Relaxed structures: Sr2CdAsSb

Biaxial strain was applied to Sr2CdAsSb in the (010) plane. Positive strain is tensile. Indices refer to the conventional cell of the ordered crystal (Cmc21). The atoms and the rest of the lattice relaxed, so that the only stress is the imposed one.

Sr2CdAsSb (Cmc21), +0.5% biaxial strain in the (010) plane, relaxed in HSE06:
{"group": "Cmc2_1", "cell": {"a": 4.611, "b": 17.064, "c": 8.076}, "sites": [["As", "4a", 0, 0.1728, 0.2494], ["Cd", "4a", 0, 0.4047, 0.6641], ["Sb", "4a", 0, 0.4306, 0.2974], ["Sr", "4a", 0, 0.0377, 0.5017], ["Sr", "4a", 0, 0.2137, 0.8722]]}

Sr2CdAsSb (Cmc21), +0.5% biaxial strain in the (010) plane, relaxed in PBEsol:
{"group": "Cmc2_1", "cell": {"a": 4.573, "b": 16.766, "c": 7.952}, "sites": [["As", "4a", 0, 0.1728, 0.2504], ["Cd", "4a", 0, 0.4055, 0.6643], ["Sb", "4a", 0, 0.4284, 0.2952], ["Sr", "4a", 0, 0.0362, 0.5017], ["Sr", "4a", 0, 0.2154, 0.8732]]}

Sr2CdAsSb (Cmc21), +0.5% biaxial strain in the (010) plane, relaxed in r2SCAN:
{"group": "Cmc2_1", "cell": {"a": 4.615, "b": 17.054, "c": 8.067}, "sites": [["As", "4a", 0, 0.1725, 0.2499], ["Cd", "4a", 0, 0.4051, 0.664], ["Sb", "4a", 0, 0.4299, 0.2967], ["Sr", "4a", 0, 0.0371, 0.5017], ["Sr", "4a", 0, 0.2145, 0.8726]]}

Sr2CdAsSb (Cmc21), +1% biaxial strain in the (010) plane, relaxed in HSE06:
{"group": "Cmc2_1", "cell": {"a": 4.634, "b": 17.004, "c": 8.116}, "sites": [["As", "4a", 0, 0.1726, 0.2484], ["Cd", "4a", 0, 0.405, 0.6639], ["Sb", "4a", 0, 0.4303, 0.2975], ["Sr", "4a", 0, 0.0376, 0.5018], ["Sr", "4a", 0, 0.214, 0.8731]]}

Sr2CdAsSb (Cmc21), +1% biaxial strain in the (010) plane, relaxed in PBEsol:
{"group": "Cmc2_1", "cell": {"a": 4.596, "b": 16.702, "c": 7.991}, "sites": [["As", "4a", 0, 0.1725, 0.2494], ["Cd", "4a", 0, 0.4057, 0.664], ["Sb", "4a", 0, 0.4281, 0.2953], ["Sr", "4a", 0, 0.0361, 0.5019], ["Sr", "4a", 0, 0.2158, 0.8742]]}

Sr2CdAsSb (Cmc21), +1% biaxial strain in the (010) plane, relaxed in r2SCAN:
{"group": "Cmc2_1", "cell": {"a": 4.638, "b": 16.992, "c": 8.107}, "sites": [["As", "4a", 0, 0.1722, 0.2489], ["Cd", "4a", 0, 0.4053, 0.6638], ["Sb", "4a", 0, 0.4296, 0.2968], ["Sr", "4a", 0, 0.037, 0.5018], ["Sr", "4a", 0, 0.2148, 0.8735]]}

Sr2CdAsSb (Cmc21), +1.5% biaxial strain in the (010) plane, relaxed in HSE06:
{"group": "Cmc2_1", "cell": {"a": 4.657, "b": 16.946, "c": 8.156}, "sites": [["As", "4a", 0, 0.1723, 0.2474], ["Cd", "4a", 0, 0.4052, 0.6638], ["Sb", "4a", 0, 0.4301, 0.2977], ["Sr", "4a", 0, 0.0374, 0.5019], ["Sr", "4a", 0, 0.2143, 0.874]]}

Sr2CdAsSb (Cmc21), +1.5% biaxial strain in the (010) plane, relaxed in PBEsol:
{"group": "Cmc2_1", "cell": {"a": 4.619, "b": 16.64, "c": 8.031}, "sites": [["As", "4a", 0, 0.1723, 0.2484], ["Cd", "4a", 0, 0.4059, 0.6638], ["Sb", "4a", 0, 0.4279, 0.2955], ["Sr", "4a", 0, 0.036, 0.502], ["Sr", "4a", 0, 0.2162, 0.8751]]}

Sr2CdAsSb (Cmc21), +1.5% biaxial strain in the (010) plane, relaxed in r2SCAN:
{"group": "Cmc2_1", "cell": {"a": 4.661, "b": 16.933, "c": 8.147}, "sites": [["As", "4a", 0, 0.1719, 0.2479], ["Cd", "4a", 0, 0.4056, 0.6637], ["Sb", "4a", 0, 0.4294, 0.2969], ["Sr", "4a", 0, 0.0368, 0.5019], ["Sr", "4a", 0, 0.2151, 0.8744]]}

Sr2CdAsSb (Cmc21), +1.5% biaxial strain in the (010) plane, other dimensions held, relaxed in HSE06:
{"group": "Cmc2_1", "cell": {"a": 4.657, "b": 17.126, "c": 8.156}, "sites": [["As", "4a", 0, 0.1723, 0.248], ["Cd", "4a", 0, 0.405, 0.664], ["Sb", "4a", 0, 0.4309, 0.2982], ["Sr", "4a", 0, 0.0376, 0.5016], ["Sr", "4a", 0, 0.2137, 0.873]]}

Sr2CdAsSb (Cmc21), +1.5% biaxial strain in the (010) plane, other dimensions held, relaxed in PBEsol:
{"group": "Cmc2_1", "cell": {"a": 4.619, "b": 16.83, "c": 8.031}, "sites": [["As", "4a", 0, 0.1722, 0.249], ["Cd", "4a", 0, 0.4057, 0.6641], ["Sb", "4a", 0, 0.4288, 0.2962], ["Sr", "4a", 0, 0.0362, 0.5017], ["Sr", "4a", 0, 0.2154, 0.8738]]}

Sr2CdAsSb (Cmc21), +1.5% biaxial strain in the (010) plane, other dimensions held, relaxed in r2SCAN:
{"group": "Cmc2_1", "cell": {"a": 4.661, "b": 17.116, "c": 8.147}, "sites": [["As", "4a", 0, 0.172, 0.2486], ["Cd", "4a", 0, 0.4053, 0.6639], ["Sb", "4a", 0, 0.4302, 0.2975], ["Sr", "4a", 0, 0.037, 0.5016], ["Sr", "4a", 0, 0.2144, 0.8732]]}
